Relaxed point defects in Na3LiHf2S6 (C2/m)

Each is one defect in a periodic cell, named by the atoms that it adds and removes. Nearby atoms may have rearranged, and its site needn't be the most stable one. Unless it was free, the lattice is the bulk crystal's, which may come from another functional.

In in place of one Hf atom (Hf7InLi4Na12S24, charge +1), relaxed in HSE06:
48
Lattice="-5.3911 -5.6995 6.3869 -5.3911 5.6995 6.3869 -7.8339 -5.6995 -6.4094" pbc="T T T"
Na -8.981 -3.93 -3.177
S -7.426 -5.702 -1.53
S -4.531 -3.641 -1.46
S -7.796 -2.092 -1.489
S -11.141 -3.675 -1.434
S -11.257 -8.08 -0.911
Hf -9.897 -2.007 -0.067
Na -6.542 -0.062 -0.05
Na -9.952 -5.739 0.036
Hf -6.602 -3.763 -0.021
Hf -13.229 -3.698 0.028
Hf -3.307 -1.94 -0.005
S -11.805 -9.086 0.875
S -8.693 -3.672 1.403
S -5.395 -2.072 1.436
S -11.98 -1.976 1.39
S -12.451 -5.631 1.479
S -2.516 -0.018 1.523
S -9.045 -0.099 1.559
Li -4.573 0.278 2.905
Na -10.95 -7.466 3.114
Li -14.275 -5.793 3.125
Na -10.894 -3.905 3.128
Na -14.157 -1.773 3.115
Li -7.621 -5.613 3.244
Na -7.603 -1.823 3.187
Na -7.701 1.866 3.206
Na -4.362 -3.92 3.253
Li -10.765 -0.299 3.458
S -6.251 0.195 4.744
S -16.019 -5.744 4.868
S -9.526 -5.717 4.886
S -6.674 -3.662 4.947
S -13.081 -3.649 4.856
S -9.882 -2.046 4.955
S -6.605 3.705 4.98
Na -5.364 -5.644 6.338
In -5.88 -1.612 6.343
Hf -14.921 -4.008 6.38
Hf -8.721 -3.832 6.381
Hf -11.963 -1.869 6.387
Na -8.748 0.049 6.416
S -10.825 -3.655 7.792
S -14.036 -2.088 7.783
S -7.667 -2.069 7.94
S -11.189 0.017 7.875
S -7.499 2.082 7.853
Na -9.821 -1.777 9.632

In in place of one Hf atom (Hf7InLi4Na12S24, atomic moments summing to 0.6 μB), relaxed in HSE06:
48
Lattice="-5.3911 -5.6995 6.3869 -5.3911 5.6995 6.3869 -7.8339 -5.6995 -6.4094" pbc="T T T"
Na -8.881 -3.908 -3.242
S -7.434 -5.699 -1.509
S -7.805 -2.075 -1.464
S -11.128 -3.657 -1.438
S -4.525 -3.649 -1.444
S -11.135 -7.906 -1.23
Na -9.951 -5.731 0.026
Hf -6.609 -3.766 -0.007
Hf -13.222 -3.738 0.019
Hf -9.916 -1.969 -0.046
Hf -3.301 -1.933 -0.013
S -11.912 -9.271 1.202
S -8.703 -3.654 1.414
S -5.4 -2.052 1.427
S -12.002 -1.996 1.401
S -12.416 -5.607 1.514
S -9.102 -0.049 1.54
S -2.516 -0.005 1.499
Li -4.547 0.196 2.948
Na -10.959 -7.477 3.126
Li -14.295 -5.822 3.085
Na -10.936 -3.901 3.158
Na -4.351 -3.904 3.239
Na -14.261 -1.769 3.163
Na -7.623 -1.798 3.199
Na -7.676 1.831 3.206
Li -7.593 -5.532 3.297
Li -10.823 -0.238 3.408
S -6.231 0.118 4.803
S -16.038 -5.742 4.855
S -9.544 -5.723 4.888
S -6.683 -3.72 4.891
S -13.157 -3.619 4.904
S -9.908 -2.044 4.943
S -6.601 3.681 4.972
Na -5.369 -5.658 6.345
In -5.589 -1.77 6.341
Na -11.987 -5.72 6.35
Hf -15.11 -3.9 6.386
Hf -8.702 -3.811 6.355
Hf -11.986 -1.889 6.398
Na -8.689 0.01 6.388
S -10.806 -3.651 7.799
S -14.047 -2.077 7.807
S -7.504 2.073 7.833
S -7.578 -2.068 7.851
S -11.185 0.018 7.876
Na -9.773 -1.783 9.598

In in place of one Hf atom (Hf7InLi4Na12S24, charge -1), relaxed in HSE06:
48
Lattice="-5.3911 -5.6995 6.3869 -5.3911 5.6995 6.3869 -7.8339 -5.6995 -6.4094" pbc="T T T"
Na -8.871 -3.902 -3.25
S -11.075 -7.761 -1.464
S -7.424 -5.688 -1.505
S -11.118 -3.635 -1.451
S -4.515 -3.648 -1.443
S -7.817 -2.063 -1.449
Na -9.94 -5.707 -0.007
Hf -13.218 -3.781 -0.025
Hf -6.602 -3.781 -0.013
Hf -9.92 -1.92 -0.019
Hf -3.317 -1.922 -0.01
S -8.699 -3.642 1.409
S -5.414 -2.055 1.424
S -12.013 -2.026 1.402
S -11.955 -9.425 1.455
S -12.392 -5.639 1.51
S -9.079 -0.015 1.473
S -2.527 -0.014 1.495
Li -14.283 -5.778 3.109
Li -11.002 0.068 3.11
Na -10.973 -7.487 3.155
Na -10.959 -3.901 3.17
Na -4.351 -3.898 3.215
Na -14.256 -1.781 3.173
Na -7.641 -1.785 3.211
Li -4.345 -0.038 3.236
Na -7.656 1.797 3.184
Li -7.608 -5.624 3.256
S -16.084 -5.702 4.864
S -9.535 -5.704 4.887
S -6.653 -3.725 4.902
S -13.192 -3.637 4.943
S -9.924 -2.05 4.939
S -6.222 0.069 4.851
S -6.609 3.672 4.96
Na -12.003 -5.7 6.371
Na -5.388 -5.672 6.383
Hf -15.299 -3.764 6.378
Hf -8.692 -3.767 6.372
Hf -12.009 -1.93 6.374
In -5.389 -1.921 6.383
Na -8.673 -0.005 6.367
S -10.804 -3.635 7.802
S -7.54 -2.054 7.826
S -14.086 -2.047 7.815
S -7.489 2.07 7.807
S -11.189 0.001 7.868
Na -9.748 -1.781 9.581
